Relaxed structures: Sr2Rh3Pt

One point defect at a time was put into Sr2Rh3Pt: Sr vacancy; Rh vacancy; Rh-on-Pt antisite. The perfect cell has 24 atoms. Its lattice was held, and the atoms relaxed.

Sr2Rh3Pt (R-3m), relaxed in PBEsol:
{"group": "R-3m", "cell": {"a": 5.391, "c": 13.335}, "sites": [["Pt", "3a", 0, 0, 0], ["Rh", "9d", 0, 0.5, 0.5], ["Sr", "6c", 0, 0, 0.3756]]}

Sr2Rh3Pt (R-3m), relaxed in r2SCAN+D3(BJ)-ATM:
{"group": "R-3m", "cell": {"a": 5.421, "c": 13.408}, "sites": [["Pt", "3a", 0, 0, 0], ["Rh", "9d", 0, 0.5, 0.5], ["Sr", "6c", 0, 0, 0.3756]]}

A neutral Sr vacancy in Sr2Rh3Pt (R-3m), 24-atom cell, relaxed in r2SCAN:
{"group": "R3m", "cell": {"a": 10.878, "c": 13.446}, "sites": [["Pt", "3a", 0, 0, 0.9992], ["Pt", "9b", 0.17, 0.34, 0.3342], ["Rh", "9b", 0.0842, 0.1684, 0.1633], ["Rh", "9b", 0.1646, 0.0823, 0.8347], ["Rh", "18c", 0.0029, 0.2586, 0.5013], ["Sr", "3a", 0, 0, 0.5943], ["Sr", "9b", 0.0005, 0.5002, 0.3749], ["Sr", "9b", 0.1834, 0.3668, 0.9673]]}

A neutral Sr vacancy in Sr2Rh3Pt (R-3m), 24-atom cell, relaxed in PBEsol:
{"group": "R3m", "cell": {"a": 10.781, "c": 13.335}, "sites": [["Pt", "3a", 0, 0, 0.9992], ["Pt", "9b", 0.1693, 0.3385, 0.3341], ["Rh", "9b", 0.084, 0.168, 0.164], ["Rh", "9b", 0.1649, 0.0825, 0.8345], ["Rh", "18c", 0.0023, 0.257, 0.501], ["Sr", "3a", 0, 0, 0.598], ["Sr", "9b", 0.0004, 0.5002, 0.375], ["Sr", "9b", 0.1815, 0.363, 0.9663]]}

A neutral Sr vacancy in Sr2Rh3Pt (R-3m), 24-atom cell, relaxed in r2SCAN+D3(BJ)-ATM:
{"group": "R3m", "cell": {"a": 10.842, "c": 13.408}, "sites": [["Pt", "3a", 0, 0, 0.9992], ["Pt", "9b", 0.1697, 0.3393, 0.3342], ["Rh", "9b", 0.084, 0.168, 0.1637], ["Rh", "9b", 0.1646, 0.0823, 0.8346], ["Rh", "18c", 0.0026, 0.2573, 0.501], ["Sr", "3a", 0, 0, 0.5962], ["Sr", "9b", 0.0003, 0.5002, 0.375], ["Sr", "9b", 0.1826, 0.3653, 0.9668]]}

A neutral Rh vacancy in Sr2Rh3Pt (R-3m), 24-atom cell, relaxed in r2SCAN:
{"group": "C2/m", "cell": {"a": 10.945, "b": 10.878, "c": 7.716, "beta": 90.5}, "sites": [["Pt", "4h", 0, 0.2497, 0.5], ["Pt", "4i", 0.2435, 0.5, 0.9894], ["Rh", "2b", 0, 0.5, 0], ["Rh", "4f", 0.25, 0.25, 0.5], ["Rh", "8j", 0.1249, 0.375, 0.2494], ["Rh", "8j", 0.1344, 0.1226, 0.2578], ["Sr", "4i", 0.1224, 0.5, 0.6214], ["Sr", "4i", 0.1241, 0, 0.6291], ["Sr", "8j", 0.123, 0.2457, 0.878]]}

A neutral Rh vacancy in Sr2Rh3Pt (R-3m), 24-atom cell, relaxed in PBEsol:
{"group": "C2/m", "cell": {"a": 10.852, "b": 10.781, "c": 7.649, "beta": 90.53}, "sites": [["Pt", "4h", 0, 0.2496, 0.5], ["Pt", "4i", 0.2435, 0.5, 0.9894], ["Rh", "2b", 0, 0.5, 0], ["Rh", "4f", 0.25, 0.25, 0.5], ["Rh", "8j", 0.1249, 0.375, 0.2495], ["Rh", "8j", 0.1342, 0.1227, 0.2576], ["Sr", "4i", 0.1225, 0.5, 0.6214], ["Sr", "4i", 0.1241, 0, 0.6293], ["Sr", "8j", 0.123, 0.2456, 0.8782]]}

A neutral Rh vacancy in Sr2Rh3Pt (R-3m), 24-atom cell, relaxed in r2SCAN+D3(BJ)-ATM:
{"group": "C2/m", "cell": {"a": 10.912, "b": 10.842, "c": 7.691, "beta": 90.52}, "sites": [["Pt", "4h", 0, 0.2497, 0.5], ["Pt", "4i", 0.2439, 0.5, 0.9898], ["Rh", "2b", 0, 0.5, 0], ["Rh", "4f", 0.25, 0.25, 0.5], ["Rh", "8j", 0.1249, 0.375, 0.2494], ["Rh", "8j", 0.134, 0.1226, 0.2573], ["Sr", "4i", 0.1226, 0.5, 0.6215], ["Sr", "4i", 0.1241, 0, 0.6293], ["Sr", "8j", 0.123, 0.2456, 0.8781]]}

A neutral Rh-on-Pt antisite in Sr2Rh3Pt (R-3m), 24-atom cell, relaxed in r2SCAN:
{"group": "R-3m", "cell": {"a": 10.878, "c": 13.446}, "sites": [["Pt", "9e", 0, 0.5, 0], ["Rh", "3a", 0, 0, 0], ["Rh", "18g", 0, 0.2507, 0.5], ["Rh", "18h", 0.0833, 0.1667, 0.1649], ["Sr", "6c", 0, 0, 0.3752], ["Sr", "18h", 0, 0.5, 0.3755]]}

A neutral Rh-on-Pt antisite in Sr2Rh3Pt (R-3m), 24-atom cell, relaxed in PBEsol:
{"group": "R-3m", "cell": {"a": 10.781, "c": 13.335}, "sites": [["Pt", "9e", 0, 0.5, 0], ["Rh", "3a", 0, 0, 0], ["Rh", "18g", 0, 0.251, 0.5], ["Rh", "18h", 0.0834, 0.1667, 0.165], ["Sr", "6c", 0, 0, 0.3753], ["Sr", "18h", 0, 0.5, 0.3754]]}

A neutral Rh-on-Pt antisite in Sr2Rh3Pt (R-3m), 24-atom cell, relaxed in r2SCAN+D3(BJ)-ATM:
{"group": "R-3m", "cell": {"a": 10.842, "c": 13.408}, "sites": [["Pt", "9e", 0, 0.5, 0], ["Rh", "3a", 0, 0, 0], ["Rh", "18g", 0, 0.2507, 0.5], ["Rh", "18h", 0.0833, 0.1666, 0.1649], ["Sr", "6c", 0, 0, 0.3752], ["Sr", "18h", 0, 0.5, 0.6245]]}
